Relaxed structures from a DFT study of P substituting for Si at the (112)[1-10] symmetric tilt grain boundary in C11b MoSi2

They can include metastable forms and reference structures, such as a clean host or a free molecule. Learned potentials proposed many of the starting structures, and made any amorphous part.

A periodic cell (27 Mo, 1 P and 53 Si atoms), relaxed in r2SCAN:
81
Lattice="9.6053 0 0 0 9.6053 0 4.8027 4.8027 11.7272" pbc="T T T"
Mo 3.201 3.196 0.001
Mo 6.402 3.196 0.002
Mo 9.605 3.193 0.005
Mo 3.201 6.397 0.001
Mo 6.402 6.397 0.002
Mo 9.605 6.4 0.005
Mo 3.199 9.599 0.005
Mo 6.405 9.599 0.005
Mo 9.605 9.599 0.026
Si 1.618 1.612 1.281
Si 4.802 1.598 1.287
Si 7.986 1.612 1.281
Si 1.604 4.796 1.287
Si 4.802 4.796 1.289
Si 8 4.797 1.287
Si 1.618 7.981 1.281
Si 4.802 7.995 1.287
Si 7.986 7.98 1.281
Si 3.201 3.196 2.625
Si 6.403 3.196 2.625
Si 9.605 3.211 2.62
Si 3.201 6.397 2.625
Si 6.403 6.397 2.625
Si 9.605 6.382 2.62
Si 3.216 9.599 2.62
Si 6.388 9.599 2.62
P 9.605 9.599 2.657
Mo 1.602 4.796 3.912
Mo 4.802 4.796 3.911
Mo 8.002 4.796 3.912
Mo 4.802 7.997 3.912
Mo 8.023 8.017 3.894
Mo 11.186 8.017 3.894
Mo 4.802 11.201 3.912
Mo 8.023 11.18 3.894
Mo 11.186 11.181 3.894
Si 3.203 3.198 5.201
Si 6.401 3.197 5.201
Si 9.605 3.195 5.197
Si 3.203 6.395 5.201
Si 6.401 6.395 5.201
Si 9.605 6.398 5.197
Si 3.201 9.599 5.197
Si 6.403 9.599 5.197
Si 9.605 9.599 5.245
Si 4.802 4.796 6.534
Si 8.004 4.796 6.533
Si 11.206 4.796 6.533
Si 4.802 7.998 6.533
Si 8.001 7.995 6.535
Si 11.208 7.995 6.535
Si 4.802 11.2 6.533
Si 8.001 11.202 6.535
Si 11.208 11.202 6.535
Mo 6.403 6.397 7.82
Mo 9.605 6.397 7.817
Mo 12.807 6.397 7.82
Mo 3.201 9.599 7.817
Mo 6.403 9.599 7.817
Mo 9.605 9.599 7.826
Mo 6.403 12.801 7.82
Mo 9.605 12.8 7.817
Mo 12.806 12.801 7.82
Si 4.802 4.796 9.114
Si 8.004 4.796 9.108
Si 11.205 4.796 9.108
Si 4.802 7.998 9.108
Si 8.003 7.997 9.109
Si 11.206 7.998 9.109
Si 4.802 11.2 9.108
Si 8.003 11.201 9.109
Si 11.206 11.201 9.109
Si 6.4 6.394 10.442
Si 9.605 6.398 10.439
Si 12.81 6.394 10.442
Si 6.404 9.599 10.439
Si 9.605 9.599 10.441
Si 12.806 9.599 10.439
Si 6.4 12.804 10.442
Si 9.605 12.8 10.439
Si 12.809 12.804 10.442

A periodic cell (56 Mo, 1 P and 111 Si atoms), relaxed in r2SCAN with the first 20 atoms held:
168
Lattice="9.056 0 0 4.528 9.0347 0 0 0 28.2001" pbc="T T T"
Mo 1.132 0.516 0
Mo 5.66 0.516 0
Mo 5.66 5.033 0
Mo 10.188 5.033 0
Si 3.396 4.014 1.13
Si 7.924 4.014 1.13
Si 7.924 8.532 1.13
Si 12.452 8.532 1.13
Si 5.66 2.734 1.343
Si 10.188 2.734 1.343
Si 5.66 7.251 1.343
Si 10.188 7.251 1.343
Si 5.66 2.734 26.857
Si 10.188 2.734 26.857
Si 5.66 7.251 26.857
Si 10.188 7.251 26.857
Si 3.396 4.014 27.07
Si 7.924 4.014 27.07
Si 7.924 8.532 27.07
Si 12.452 8.532 27.07
Mo 3.395 1.692 2.207
Mo 7.924 1.692 2.207
Mo 3.395 6.21 2.207
Mo 7.924 6.21 2.207
Si 1.131 0.559 2.754
Si 5.659 0.559 2.75
Si 5.659 5.077 2.752
Si 10.187 5.076 2.751
Si 3.395 3.956 3.561
Si 7.923 3.955 3.561
Si 7.922 8.473 3.562
Si 12.452 8.473 3.562
Mo 5.659 2.822 4.098
Mo 10.187 2.82 4.101
Mo 5.659 7.339 4.101
Mo 10.187 7.338 4.099
Si 3.394 1.702 4.751
Si 7.923 1.702 4.751
Si 3.395 6.219 4.75
Si 7.923 6.219 4.75
Si 1.131 0.553 5.435
Si 5.659 0.552 5.419
Si 5.659 5.07 5.422
Si 10.187 5.068 5.419
Mo 3.393 3.954 6.1
Mo 7.924 3.954 6.1
Mo 7.921 8.473 6.101
Mo 12.451 8.473 6.101
Si 5.658 2.836 6.712
Si 10.186 2.832 6.714
Si 5.658 7.354 6.716
Si 10.186 7.352 6.711
Si 3.393 1.683 7.407
Si 7.923 1.683 7.407
Si 3.396 6.205 7.405
Si 7.92 6.205 7.405
Mo 5.658 0.565 8.022
Mo 5.658 5.083 8.026
Mo 10.186 5.084 8.029
Mo 1.13 0.566 8.053
Si 3.395 3.968 8.698
Si 7.921 3.968 8.698
Si 7.916 8.49 8.71
Si 12.456 8.49 8.71
Si 5.658 2.821 9.369
Si 10.186 2.792 9.358
Si 10.186 7.334 9.355
Si 5.658 7.357 9.372
Mo 3.394 1.7 10.034
Mo 7.922 1.7 10.034
Mo 3.401 6.221 10.026
Mo 7.915 6.221 10.025
Si 5.658 0.551 10.541
Si 10.186 5.082 10.548
Si 5.658 5.097 10.564
Si 1.13 0.577 10.721
Si 3.398 3.962 11.356
Si 7.917 3.962 11.356
Si 7.904 8.482 11.374
Si 12.466 8.482 11.374
Mo 5.658 2.823 11.903
Mo 10.186 2.861 11.933
Mo 10.185 7.334 11.899
Mo 5.658 7.322 11.954
Si 3.408 1.736 12.705
Si 7.908 1.736 12.707
Si 3.359 6.261 12.744
Si 7.956 6.261 12.744
Si 5.657 0.499 12.959
Si 5.657 5.016 12.972
Si 10.185 5.04 12.973
Si 1.133 1.738 14.1
Mo 3.362 3.986 14.1
Mo 7.953 3.986 14.1
Mo 8.047 8.442 14.1
Mo 12.323 8.442 14.1
P 5.657 8.501 14.1
Si 5.658 0.498 15.241
Si 5.659 5.015 15.228
Si 10.186 5.039 15.227
Si 3.409 1.736 15.494
Si 7.908 1.736 15.493
Si 3.36 6.26 15.456
Si 7.957 6.261 15.456
Mo 5.659 7.322 16.246
Mo 5.659 2.822 16.297
Mo 10.187 2.86 16.267
Mo 10.186 7.333 16.301
Si 3.399 3.962 16.844
Si 7.918 3.961 16.844
Si 7.906 8.481 16.826
Si 12.467 8.481 16.826
Si 1.131 0.577 17.479
Si 5.659 5.096 17.636
Si 5.659 0.55 17.659
Si 10.187 5.081 17.652
Mo 3.395 1.699 18.166
Mo 7.923 1.699 18.166
Mo 3.402 6.22 18.174
Mo 7.916 6.22 18.174
Si 5.659 2.82 18.831
Si 10.187 2.791 18.842
Si 10.187 7.333 18.845
Si 5.659 7.356 18.828
Si 3.396 3.967 19.501
Si 7.923 3.967 19.501
Si 7.918 8.489 19.49
Si 12.457 8.489 19.49
Mo 1.131 0.565 20.147
Mo 5.659 0.564 20.178
Mo 5.659 5.082 20.174
Mo 10.187 5.083 20.171
Si 3.394 1.682 20.793
Si 7.925 1.682 20.793
Si 3.398 6.204 20.794
Si 7.921 6.204 20.794
Si 5.66 2.835 21.488
Si 10.187 2.832 21.485
Si 5.66 7.353 21.484
Si 10.188 7.351 21.489
Mo 3.394 3.953 22.1
Mo 7.925 3.953 22.1
Mo 7.923 8.472 22.099
Mo 12.453 8.472 22.099
Si 1.132 0.552 22.765
Si 5.66 0.551 22.781
Si 5.66 5.069 22.777
Si 10.188 5.067 22.781
Si 3.395 1.701 23.449
Si 7.924 1.701 23.449
Si 3.396 6.218 23.45
Si 7.923 6.218 23.45
Mo 5.66 2.821 24.102
Mo 10.188 2.82 24.099
Mo 5.66 7.338 24.099
Mo 10.188 7.338 24.101
Si 3.396 3.955 24.639
Si 7.924 3.955 24.639
Si 7.923 8.473 24.638
Si 12.453 8.473 24.638
Si 1.132 0.559 25.445
Si 5.66 0.559 25.449
Si 5.66 5.077 25.448
Si 10.188 5.076 25.449
Mo 3.396 1.692 25.993
Mo 7.924 1.692 25.993
Mo 3.396 6.209 25.993
Mo 7.924 6.209 25.993

A periodic cell (56 Mo and 112 Si atoms), relaxed in r2SCAN with the first 20 atoms held:
168
Lattice="9.056 0 0 4.528 9.0347 0 0 0 28.2001" pbc="T T T"
Mo 1.132 0.516 0
Mo 5.66 0.516 0
Mo 5.66 5.033 0
Mo 10.188 5.033 0
Si 3.396 4.014 1.13
Si 7.924 4.014 1.13
Si 7.924 8.532 1.13
Si 12.452 8.532 1.13
Si 5.66 2.734 1.343
Si 10.188 2.734 1.343
Si 5.66 7.251 1.343
Si 10.188 7.251 1.343
Si 5.66 2.734 26.857
Si 10.188 2.734 26.857
Si 5.66 7.251 26.857
Si 10.188 7.251 26.857
Si 3.396 4.014 27.07
Si 7.924 4.014 27.07
Si 7.924 8.532 27.07
Si 12.452 8.532 27.07
Mo 3.396 1.692 2.205
Mo 7.925 1.692 2.205
Mo 3.396 6.21 2.205
Mo 7.925 6.21 2.205
Si 5.66 0.559 2.749
Si 10.188 5.076 2.75
Si 1.132 0.559 2.753
Si 5.66 5.077 2.751
Si 3.396 3.956 3.559
Si 7.924 3.956 3.56
Si 7.923 8.473 3.561
Si 12.453 8.473 3.561
Mo 5.66 2.821 4.096
Mo 10.188 2.82 4.098
Mo 5.66 7.339 4.098
Mo 10.188 7.339 4.096
Si 3.396 1.701 4.749
Si 7.925 1.701 4.749
Si 3.397 6.22 4.749
Si 7.924 6.219 4.748
Si 1.132 0.552 5.431
Si 5.66 0.552 5.417
Si 5.66 5.07 5.42
Si 10.188 5.069 5.416
Mo 3.395 3.953 6.095
Mo 7.926 3.953 6.095
Mo 7.923 8.473 6.097
Mo 12.454 8.473 6.097
Si 5.66 2.835 6.709
Si 10.188 2.832 6.708
Si 5.66 7.353 6.713
Si 10.188 7.352 6.708
Si 3.395 1.683 7.404
Si 7.926 1.683 7.406
Si 3.398 6.206 7.403
Si 7.923 6.206 7.403
Mo 1.133 0.565 8.047
Mo 5.66 0.566 8.019
Mo 5.66 5.082 8.02
Mo 10.189 5.083 8.018
Si 3.398 3.97 8.695
Si 7.923 3.969 8.696
Si 7.92 8.489 8.709
Si 12.457 8.489 8.709
Si 10.188 2.792 9.34
Si 5.661 2.82 9.367
Si 10.188 7.334 9.354
Si 5.66 7.354 9.371
Mo 3.393 1.7 10.031
Mo 7.928 1.7 10.032
Mo 3.397 6.217 10.015
Mo 7.923 6.217 10.014
Si 5.661 0.549 10.539
Si 10.188 5.087 10.542
Si 5.661 5.101 10.562
Si 1.131 0.575 10.708
Si 3.404 3.964 11.346
Si 7.918 3.963 11.348
Si 7.898 8.478 11.386
Si 12.478 8.479 11.387
Mo 5.661 2.822 11.9
Mo 10.189 2.881 11.909
Mo 5.66 7.306 11.924
Mo 10.187 7.333 11.892
Si 3.421 1.724 12.697
Si 7.916 1.724 12.714
Si 3.371 6.267 12.743
Si 7.949 6.27 12.744
Si 5.663 0.496 12.958
Si 5.662 5.013 12.971
Si 10.186 5.052 12.972
Si 1.185 1.918 14.1
Mo 3.352 3.966 14.1
Mo 7.964 3.969 14.1
Mo 8.068 8.449 14.1
Mo 12.3 8.443 14.1
Si 5.653 8.584 14.1
Si 5.663 0.496 15.242
Si 5.661 5.013 15.229
Si 10.185 5.052 15.228
Si 3.421 1.724 15.503
Si 7.916 1.724 15.486
Si 3.371 6.267 15.457
Si 7.948 6.27 15.456
Mo 5.661 2.822 16.3
Mo 10.189 2.881 16.291
Mo 5.66 7.306 16.276
Mo 10.187 7.333 16.308
Si 7.898 8.478 16.814
Si 12.478 8.479 16.813
Si 3.404 3.964 16.854
Si 7.918 3.963 16.852
Si 1.131 0.575 17.492
Si 5.661 5.101 17.638
Si 5.661 0.549 17.661
Si 10.188 5.087 17.658
Mo 3.393 1.7 18.169
Mo 7.928 1.7 18.168
Mo 3.398 6.217 18.185
Mo 7.923 6.217 18.186
Si 5.661 2.82 18.833
Si 10.188 7.334 18.846
Si 5.66 7.354 18.829
Si 10.188 2.792 18.86
Si 3.398 3.97 19.504
Si 7.923 3.969 19.504
Si 7.92 8.489 19.491
Si 12.457 8.489 19.491
Mo 1.133 0.565 20.153
Mo 5.661 0.566 20.181
Mo 5.66 5.082 20.18
Mo 10.189 5.083 20.181
Si 3.395 1.683 20.796
Si 7.926 1.683 20.794
Si 3.398 6.206 20.797
Si 7.923 6.206 20.797
Si 5.661 2.835 21.491
Si 10.188 2.832 21.492
Si 5.66 7.353 21.487
Si 10.188 7.352 21.491
Mo 3.395 3.953 22.105
Mo 7.926 3.953 22.105
Mo 7.923 8.473 22.103
Mo 12.454 8.473 22.103
Si 1.132 0.552 22.769
Si 5.66 0.552 22.783
Si 5.661 5.07 22.78
Si 10.188 5.069 22.784
Si 3.396 1.701 23.451
Si 7.925 1.701 23.451
Si 3.397 6.219 23.451
Si 7.924 6.219 23.451
Mo 5.66 2.821 24.104
Mo 10.188 2.82 24.102
Mo 5.66 7.339 24.102
Mo 10.188 7.339 24.104
Si 3.397 3.956 24.64
Si 7.924 3.956 24.64
Si 7.924 8.473 24.639
Si 12.453 8.473 24.639
Si 1.132 0.559 25.447
Si 5.66 5.077 25.449
Si 5.66 0.559 25.451
Si 10.188 5.076 25.45
Mo 3.396 1.692 25.995
Mo 7.925 1.692 25.995
Mo 3.396 6.21 25.995
Mo 7.925 6.21 25.995

A periodic cell (56 Mo, 1 P and 111 Si atoms), relaxed in r2SCAN with the first 20 atoms held:
168
Lattice="9.056 0 0 4.528 9.0347 0 0 0 28.2001" pbc="T T T"
Mo 1.132 0.516 0
Mo 5.66 0.516 0
Mo 5.66 5.033 0
Mo 10.188 5.033 0
Si 3.396 4.014 1.13
Si 7.924 4.014 1.13
Si 7.924 8.532 1.13
Si 12.452 8.532 1.13
Si 5.66 2.734 1.343
Si 10.188 2.734 1.343
Si 5.66 7.251 1.343
Si 10.188 7.251 1.343
Si 5.66 2.734 26.857
Si 10.188 2.734 26.857
Si 5.66 7.251 26.857
Si 10.188 7.251 26.857
Si 3.396 4.014 27.07
Si 7.924 4.014 27.07
Si 7.924 8.532 27.07
Si 12.452 8.532 27.07
Mo 3.396 1.692 2.204
Mo 7.924 1.692 2.204
Mo 3.396 6.209 2.204
Mo 7.924 6.209 2.204
Si 1.132 0.558 2.744
Si 5.66 0.558 2.744
Si 5.66 5.075 2.744
Si 10.188 5.075 2.744
Si 3.395 3.955 3.556
Si 7.923 3.955 3.556
Si 7.923 8.472 3.556
Si 12.451 8.472 3.556
Mo 5.659 2.82 4.094
Mo 10.188 2.82 4.094
Mo 5.66 7.337 4.094
Mo 10.187 7.337 4.094
Si 3.395 1.701 4.742
Si 7.923 1.701 4.743
Si 3.395 6.218 4.742
Si 7.923 6.217 4.743
Si 1.131 0.55 5.41
Si 5.659 0.55 5.41
Si 5.659 5.066 5.41
Si 10.187 5.066 5.41
Mo 3.395 3.953 6.093
Mo 7.923 3.953 6.092
Mo 7.923 8.471 6.092
Mo 12.451 8.471 6.092
Si 5.659 2.832 6.702
Si 10.186 2.832 6.702
Si 5.659 7.35 6.701
Si 10.187 7.35 6.701
Si 3.395 1.683 7.393
Si 7.923 1.683 7.397
Si 3.395 6.201 7.394
Si 7.923 6.2 7.397
Mo 1.133 0.566 8.018
Mo 5.656 0.566 8.018
Mo 5.658 5.079 8.017
Mo 10.187 5.079 8.017
Si 3.395 3.966 8.683
Si 7.923 3.963 8.685
Si 7.923 8.485 8.683
Si 12.451 8.486 8.685
Si 5.658 2.814 9.36
Si 10.187 2.814 9.36
Si 5.658 7.332 9.353
Si 10.187 7.332 9.353
Mo 3.394 1.696 10.043
Mo 7.922 1.702 10.022
Mo 3.394 6.222 10.009
Mo 7.922 6.212 10.011
Si 1.126 0.555 10.543
Si 5.663 0.555 10.543
Si 5.662 5.079 10.544
Si 10.183 5.079 10.544
Si 3.394 3.999 11.327
Si 7.922 8.444 11.32
Si 7.922 3.96 11.361
Si 12.45 8.472 11.352
Mo 5.632 2.814 11.904
Mo 10.212 2.814 11.904
Mo 5.663 7.341 11.898
Mo 10.181 7.341 11.898
P 3.394 1.803 12.727
Si 7.922 1.79 12.764
Si 3.394 6.297 12.763
Si 7.922 6.307 12.77
Si 1.084 0.491 12.978
Si 5.704 0.491 12.978
Si 5.661 5.018 12.973
Si 10.183 5.018 12.973
Mo 3.393 3.978 14.077
Mo 7.921 4.007 14.096
Mo 7.921 8.549 14.082
Mo 12.45 8.517 14.099
Si 1.14 0.517 15.227
Si 5.649 0.517 15.227
Si 5.656 5.027 15.23
Si 10.188 5.027 15.23
Si 3.394 6.298 15.443
Si 7.922 6.314 15.437
Si 3.394 1.781 15.491
Si 7.922 1.784 15.451
Mo 5.657 2.831 16.3
Mo 10.188 2.831 16.3
Mo 5.658 7.349 16.296
Mo 10.186 7.348 16.296
Si 7.922 3.964 16.847
Si 7.922 8.478 16.848
Si 12.45 8.48 16.844
Si 3.394 3.966 16.851
Si 1.129 0.565 17.656
Si 5.66 0.565 17.656
Si 5.66 5.083 17.657
Si 10.184 5.083 17.657
Mo 3.394 1.701 18.189
Mo 7.922 1.702 18.185
Mo 3.394 6.218 18.183
Mo 7.922 6.22 18.185
Si 5.658 2.82 18.845
Si 10.187 2.82 18.845
Si 5.658 7.338 18.842
Si 10.187 7.338 18.842
Si 3.395 3.97 19.514
Si 7.923 3.97 19.513
Si 7.923 8.487 19.513
Si 12.451 8.488 19.512
Mo 1.131 0.567 20.185
Mo 5.659 0.567 20.185
Mo 5.659 5.085 20.185
Mo 10.187 5.085 20.185
Si 3.395 1.686 20.807
Si 7.923 1.687 20.804
Si 3.395 6.204 20.804
Si 7.923 6.204 20.803
Si 5.659 2.836 21.498
Si 10.187 2.836 21.498
Si 5.659 7.353 21.497
Si 10.187 7.353 21.497
Mo 3.395 3.956 22.11
Mo 7.923 3.956 22.11
Mo 7.923 8.473 22.11
Mo 12.451 8.473 22.11
Si 1.131 0.552 22.789
Si 5.659 0.552 22.789
Si 5.659 5.07 22.789
Si 10.187 5.07 22.789
Si 3.395 1.702 23.457
Si 7.923 1.702 23.457
Si 3.395 6.22 23.457
Si 7.923 6.22 23.457
Mo 5.659 2.822 24.108
Mo 10.187 2.822 24.108
Mo 5.659 7.339 24.108
Mo 10.187 7.339 24.108
Si 3.396 3.957 24.644
Si 7.924 3.957 24.644
Si 7.923 8.474 24.644
Si 12.451 8.474 24.644
Si 1.132 0.559 25.454
Si 5.66 0.559 25.454
Si 5.66 5.077 25.454
Si 10.188 5.077 25.454
Mo 3.396 1.693 25.998
Mo 7.924 1.693 25.998
Mo 3.396 6.21 25.998
Mo 7.924 6.21 25.998

A periodic cell (56 Mo, 1 P and 111 Si atoms), relaxed in r2SCAN with the first 20 atoms held:
168
Lattice="9.056 0 0 4.528 9.0347 0 0 0 28.2001" pbc="T T T"
Mo 1.132 0.516 0
Mo 5.66 0.516 0
Mo 5.66 5.033 0
Mo 10.188 5.033 0
Si 3.396 4.014 1.13
Si 7.924 4.014 1.13
Si 7.924 8.532 1.13
Si 12.452 8.532 1.13
Si 5.66 2.734 1.343
Si 10.188 2.734 1.343
Si 5.66 7.251 1.343
Si 10.188 7.251 1.343
Si 5.66 2.734 26.857
Si 10.188 2.734 26.857
Si 5.66 7.251 26.857
Si 10.188 7.251 26.857
Si 3.396 4.014 27.07
Si 7.924 4.014 27.07
Si 7.924 8.532 27.07
Si 12.452 8.532 27.07
Mo 3.396 1.692 2.204
Mo 7.924 1.692 2.204
Mo 3.396 6.209 2.204
Mo 7.924 6.209 2.204
Si 1.132 0.558 2.744
Si 5.66 0.558 2.744
Si 5.66 5.075 2.743
Si 10.188 5.075 2.743
Si 3.395 3.955 3.554
Si 7.923 3.955 3.556
Si 7.923 8.472 3.556
Si 12.451 8.472 3.556
Mo 5.66 2.82 4.093
Mo 10.187 2.82 4.093
Mo 5.659 7.338 4.094
Mo 10.188 7.338 4.094
Si 3.395 1.701 4.742
Si 7.923 1.701 4.742
Si 3.395 6.218 4.742
Si 7.923 6.218 4.742
Si 1.131 0.549 5.41
Si 5.66 0.549 5.41
Si 5.659 5.068 5.409
Si 10.187 5.068 5.409
Mo 3.395 3.953 6.087
Mo 7.923 3.954 6.092
Mo 7.923 8.471 6.092
Mo 12.451 8.471 6.094
Si 5.659 2.833 6.697
Si 10.187 2.833 6.697
Si 5.658 7.35 6.7
Si 10.187 7.35 6.7
Si 3.395 1.681 7.396
Si 7.923 1.683 7.394
Si 3.395 6.202 7.401
Si 7.923 6.202 7.394
Mo 1.131 0.565 8.018
Mo 5.659 0.565 8.018
Mo 5.657 5.081 8.016
Mo 10.188 5.081 8.016
Si 3.395 3.961 8.659
Si 7.923 3.97 8.686
Si 7.923 8.479 8.683
Si 12.451 8.48 8.691
Si 5.669 2.817 9.341
Si 10.176 2.817 9.341
Si 5.651 7.333 9.355
Si 10.194 7.333 9.355
Mo 3.394 1.723 10.02
Mo 7.922 1.702 10.021
Mo 3.394 6.192 10.022
Mo 7.922 6.221 10.01
Si 1.135 0.563 10.545
Si 5.654 0.564 10.545
Si 5.689 5.089 10.542
Si 10.156 5.089 10.542
P 3.394 3.913 11.34
Si 7.922 3.955 11.358
Si 7.922 8.477 11.356
Si 12.45 8.471 11.351
Mo 5.624 2.841 11.884
Mo 10.22 2.841 11.884
Mo 5.653 7.344 11.895
Mo 10.191 7.344 11.895
Si 3.394 1.749 12.799
Si 7.922 1.784 12.762
Si 3.394 6.318 12.783
Si 7.922 6.305 12.761
Si 1.123 0.508 12.973
Si 5.665 0.508 12.973
Si 5.68 5.032 12.981
Si 10.164 5.032 12.981
Mo 3.393 4.006 14.059
Mo 7.921 4.005 14.089
Mo 7.921 8.52 14.101
Mo 12.449 8.532 14.097
Si 1.131 0.508 15.233
Si 5.656 0.508 15.233
Si 5.653 5.026 15.236
Si 10.19 5.026 15.236
Si 3.394 6.304 15.446
Si 3.394 1.788 15.452
Si 7.922 1.788 15.452
Si 7.922 6.3 15.453
Mo 5.657 2.829 16.301
Mo 10.187 2.829 16.301
Mo 5.657 7.345 16.302
Mo 10.187 7.345 16.302
Si 7.922 3.962 16.85
Si 7.922 8.479 16.849
Si 12.45 8.48 16.849
Si 3.394 3.961 16.85
Si 1.13 0.564 17.659
Si 5.658 0.564 17.659
Si 5.658 5.081 17.66
Si 10.186 5.081 17.66
Mo 3.394 1.7 18.189
Mo 7.922 1.7 18.189
Mo 3.394 6.216 18.187
Mo 7.922 6.217 18.189
Si 5.658 2.818 18.846
Si 10.187 2.818 18.846
Si 5.658 7.335 18.846
Si 10.187 7.335 18.846
Si 3.395 3.969 19.514
Si 7.923 3.969 19.514
Si 7.923 8.486 19.514
Si 12.451 8.486 19.514
Mo 1.131 0.566 20.188
Mo 5.659 0.566 20.188
Mo 5.659 5.083 20.188
Mo 10.187 5.083 20.188
Si 3.395 1.686 20.805
Si 7.923 1.686 20.805
Si 3.395 6.203 20.805
Si 7.923 6.203 20.806
Si 5.659 2.834 21.499
Si 10.187 2.834 21.499
Si 5.659 7.352 21.499
Si 10.187 7.352 21.499
Mo 3.395 3.955 22.112
Mo 7.923 3.954 22.112
Mo 7.923 8.472 22.112
Mo 12.451 8.472 22.112
Si 1.131 0.551 22.79
Si 5.659 0.551 22.79
Si 5.659 5.069 22.79
Si 10.187 5.069 22.79
Si 3.395 1.702 23.458
Si 7.923 1.702 23.458
Si 3.395 6.219 23.458
Si 7.923 6.219 23.458
Mo 5.659 2.821 24.109
Mo 10.187 2.821 24.109
Mo 5.659 7.338 24.109
Mo 10.187 7.338 24.109
Si 3.396 3.956 24.644
Si 7.923 3.956 24.644
Si 7.923 8.473 24.644
Si 12.451 8.473 24.644
Si 1.132 0.559 25.454
Si 5.66 0.559 25.454
Si 5.66 5.076 25.454
Si 10.188 5.076 25.454
Mo 3.396 1.692 25.998
Mo 7.924 1.692 25.999
Mo 3.396 6.21 25.999
Mo 7.924 6.21 25.999

A periodic cell (56 Mo, 1 P and 111 Si atoms), relaxed in r2SCAN with the first 20 atoms held:
168
Lattice="9.056 0 0 4.528 9.0347 0 0 0 28.2001" pbc="T T T"
Mo 1.132 0.516 0
Mo 5.66 0.516 0
Mo 5.66 5.033 0
Mo 10.188 5.033 0
Si 3.396 4.014 1.13
Si 7.924 4.014 1.13
Si 7.924 8.532 1.13
Si 12.452 8.532 1.13
Si 5.66 2.734 1.343
Si 10.188 2.734 1.343
Si 5.66 7.251 1.343
Si 10.188 7.251 1.343
Si 5.66 2.734 26.857
Si 10.188 2.734 26.857
Si 5.66 7.251 26.857
Si 10.188 7.251 26.857
Si 3.396 4.014 27.07
Si 7.924 4.014 27.07
Si 7.924 8.532 27.07
Si 12.452 8.532 27.07
Mo 3.396 1.692 2.206
Mo 7.924 1.692 2.206
Mo 3.396 6.209 2.205
Mo 7.924 6.209 2.205
Si 1.132 0.558 2.743
Si 5.66 0.558 2.743
Si 5.66 5.075 2.743
Si 10.188 5.076 2.743
Si 3.396 3.956 3.556
Si 7.923 3.956 3.556
Si 7.924 8.473 3.555
Si 12.451 8.473 3.555
Mo 5.66 2.821 4.095
Mo 10.188 2.821 4.097
Mo 5.66 7.339 4.096
Mo 10.188 7.339 4.096
Si 3.396 1.702 4.743
Si 7.923 1.702 4.743
Si 3.396 6.219 4.742
Si 7.923 6.219 4.742
Si 1.131 0.551 5.409
Si 5.659 0.551 5.41
Si 5.66 5.068 5.409
Si 10.187 5.069 5.409
Mo 3.395 3.953 6.093
Mo 7.924 3.953 6.093
Mo 7.921 8.475 6.093
Mo 12.454 8.475 6.093
Si 5.659 2.833 6.699
Si 10.187 2.835 6.698
Si 5.659 7.354 6.7
Si 10.187 7.353 6.698
Si 3.393 1.684 7.397
Si 7.925 1.684 7.397
Si 3.395 6.202 7.394
Si 7.923 6.202 7.394
Mo 1.131 0.568 8.044
Mo 5.659 0.572 8.02
Mo 5.659 5.08 8.015
Mo 10.187 5.091 8.014
Si 3.399 3.971 8.688
Si 7.919 3.971 8.688
Si 7.934 8.478 8.679
Si 12.44 8.478 8.679
Si 10.187 2.856 9.33
Si 5.659 7.326 9.339
Si 5.659 2.818 9.354
Si 10.187 7.337 9.357
Mo 3.365 1.682 10.021
Mo 7.953 1.682 10.021
Mo 3.399 6.221 10.011
Mo 7.918 6.221 10.011
P 1.131 0.6 10.55
Si 5.659 0.568 10.546
Si 5.659 5.081 10.544
Si 10.187 5.091 10.548
Si 3.393 3.961 11.358
Si 7.924 3.961 11.358
Si 7.947 8.469 11.361
Si 12.427 8.469 11.361
Mo 5.659 2.828 11.888
Mo 10.187 2.813 11.876
Mo 10.187 7.342 11.896
Mo 5.659 7.363 11.878
Si 3.403 1.786 12.771
Si 7.915 1.786 12.77
Si 3.401 6.302 12.76
Si 7.917 6.302 12.76
Si 1.131 0.509 12.985
Si 5.659 0.505 12.975
Si 5.659 5.033 12.97
Si 10.187 5.017 12.974
Mo 3.395 4.008 14.092
Mo 7.921 4.008 14.092
Mo 7.922 8.524 14.09
Mo 12.45 8.524 14.09
Si 1.13 0.511 15.24
Si 5.658 0.511 15.233
Si 5.659 5.026 15.23
Si 10.186 5.029 15.232
Si 3.394 1.788 15.448
Si 7.923 1.788 15.448
Si 3.395 6.306 15.447
Si 7.922 6.306 15.447
Mo 5.659 2.83 16.3
Mo 10.187 2.831 16.301
Mo 5.659 7.347 16.301
Mo 10.187 7.349 16.3
Si 3.395 3.963 16.849
Si 7.923 3.963 16.849
Si 7.922 8.48 16.849
Si 12.451 8.48 16.849
Si 1.131 0.566 17.661
Si 5.659 0.566 17.659
Si 5.659 5.083 17.657
Si 10.187 5.083 17.658
Mo 3.395 1.701 18.188
Mo 7.923 1.701 18.188
Mo 3.395 6.219 18.188
Mo 7.923 6.219 18.188
Si 5.659 2.82 18.845
Si 10.187 2.82 18.845
Si 5.659 7.337 18.845
Si 10.187 7.337 18.844
Si 3.395 3.97 19.513
Si 7.923 3.97 19.513
Si 7.923 8.487 19.513
Si 12.451 8.487 19.513
Mo 1.131 0.567 20.188
Mo 5.659 0.567 20.187
Mo 5.659 5.084 20.187
Mo 10.187 5.085 20.187
Si 3.395 1.687 20.804
Si 7.923 1.687 20.804
Si 3.395 6.204 20.804
Si 7.923 6.204 20.804
Si 5.659 2.835 21.498
Si 10.187 2.836 21.498
Si 5.659 7.353 21.498
Si 10.187 7.353 21.498
Mo 3.395 3.956 22.111
Mo 7.923 3.956 22.111
Mo 7.923 8.473 22.111
Mo 12.451 8.473 22.111
Si 1.131 0.552 22.789
Si 5.66 0.552 22.789
Si 5.66 5.07 22.789
Si 10.187 5.07 22.789
Si 3.396 1.703 23.457
Si 7.923 1.703 23.457
Si 3.396 6.22 23.457
Si 7.924 6.22 23.457
Mo 5.66 2.822 24.109
Mo 10.188 2.822 24.109
Mo 5.66 7.339 24.109
Mo 10.188 7.339 24.109
Si 3.396 3.957 24.644
Si 7.924 3.957 24.644
Si 7.924 8.474 24.644
Si 12.452 8.474 24.644
Si 1.132 0.559 25.453
Si 5.66 0.559 25.453
Si 5.66 5.077 25.453
Si 10.188 5.077 25.453
Mo 3.396 1.693 25.998
Mo 7.924 1.693 25.998
Mo 3.396 6.21 25.998
Mo 7.924 6.21 25.998
